Relaxed crystal structures

BaPd5 (P6/mmm), relaxed in BEEF-vdW:
{"group": "P6/mmm", "cell": {"a": 5.638, "c": 4.467}, "sites": [["Ba", "1a", 0, 0, 0], ["Pd", "2c", "1/3", "2/3", 0], ["Pd", "3g", 0.5, 0, 0.5]]}

MgPd3 (Pm-3m), relaxed in BEEF-vdW:
{"group": "Pm-3m", "cell": {"a": 4.01}, "sites": [["Mg", "1a", 0, 0, 0], ["Pd", "3c", 0, 0.5, 0.5]]}

Ca3Pd13 (Im-3m), relaxed in r2SCAN:
{"group": "Im-3m", "cell": {"a": 8.085}, "sites": [["Ca", "6b", 0, 0.5, 0.5], ["Pd", "2a", 0, 0, 0], ["Pd", "24h", 0, 0.245, 0.245]]}

Ba3Pd8 (P-4m2), relaxed in r2SCAN:
{"group": "P-4m2", "cell": {"a": 5.547, "c": 7.962}, "sites": [["Ba", "1c", 0.5, 0.5, 0.5], ["Ba", "2g", 0, 0.5, 0.2114], ["Pd", "4j", 0.2489, 0, 0.3763], ["Pd", "4k", 0.2495, 0.5, 0.8706]]}

Ra3Pd8 (P-4m2), relaxed in r2SCAN:
{"group": "P-4m2", "cell": {"a": 5.609, "c": 8.123}, "sites": [["Ra", "1c", 0.5, 0.5, 0.5], ["Ra", "2g", 0, 0.5, 0.2077], ["Pd", "4j", 0.2482, 0, 0.3765], ["Pd", "4k", 0.2488, 0.5, 0.8693]]}

Ra3Pd8 (R3m), relaxed in r2SCAN:
{"group": "R3m", "cell": {"a": 5.597, "c": 27.547}, "sites": [["Ra", "3a", 0, 0, 0], ["Ra", "3a", 0, 0, 0.1399], ["Ra", "3a", 0, 0, 0.862], ["Pd", "3a", 0, 0, 0.5002], ["Pd", "3a", 0, 0, 0.3323], ["Pd", "9b", 0.5008, 0.4992, 0.0799], ["Pd", "9b", 0.5015, 0.4985, 0.9196]]}

Ra3Pd8 (R3m), relaxed in r2SCAN:
{"group": "R3m", "cell": {"a": 5.662, "c": 27.575}, "sites": [["Ra", "3a", 0, 0, 0.191], ["Ra", "3a", 0, 0, 0.3223], ["Ra", "3a", 0, 0, 0.7981], ["Pd", "3a", 0, 0, 0.0012], ["Pd", "3a", 0, 0, 0.5014], ["Pd", "9b", 0.5, 0.5, 0.2518], ["Pd", "9b", 0.498, 0.502, 0.7509]]}

Ba3Pd8 (R3m), relaxed in r2SCAN:
{"group": "R3m", "cell": {"a": 5.523, "c": 27.166}, "sites": [["Ba", "3a", 0, 0, 0], ["Ba", "3a", 0, 0, 0.1409], ["Ba", "3a", 0, 0, 0.8614], ["Pd", "3a", 0, 0, 0.5001], ["Pd", "3a", 0, 0, 0.3324], ["Pd", "9b", 0.5014, 0.4986, 0.0804], ["Pd", "9b", 0.5013, 0.4987, 0.9191]]}

Ba3Pd8 (R3m), relaxed in BEEF-vdW:
{"group": "R3m", "cell": {"a": 5.641, "c": 27.699}, "sites": [["Ba", "3a", 0, 0, 0], ["Ba", "3a", 0, 0, 0.1411], ["Ba", "3a", 0, 0, 0.8613], ["Pd", "3a", 0, 0, 0.5002], ["Pd", "3a", 0, 0, 0.3325], ["Pd", "9b", 0.5015, 0.4985, 0.0808], ["Pd", "9b", 0.5011, 0.4989, 0.9189]]}

Ra3Pd8 (C2/m), relaxed in BEEF-vdW:
{"group": "C2/m", "cell": {"a": 11.242, "b": 4.638, "c": 11.193, "beta": 106.12}, "sites": [["Ra", "2a", 0, 0, 0], ["Ra", "4i", 0.4877, 0, 0.6691], ["Pd", "4i", 0.1985, 0, 0.5467], ["Pd", "4i", 0.2268, 0, 0.3073], ["Pd", "4i", 0.2435, 0, 0.8116], ["Pd", "4i", 0.2915, 0, 0.0697]]}
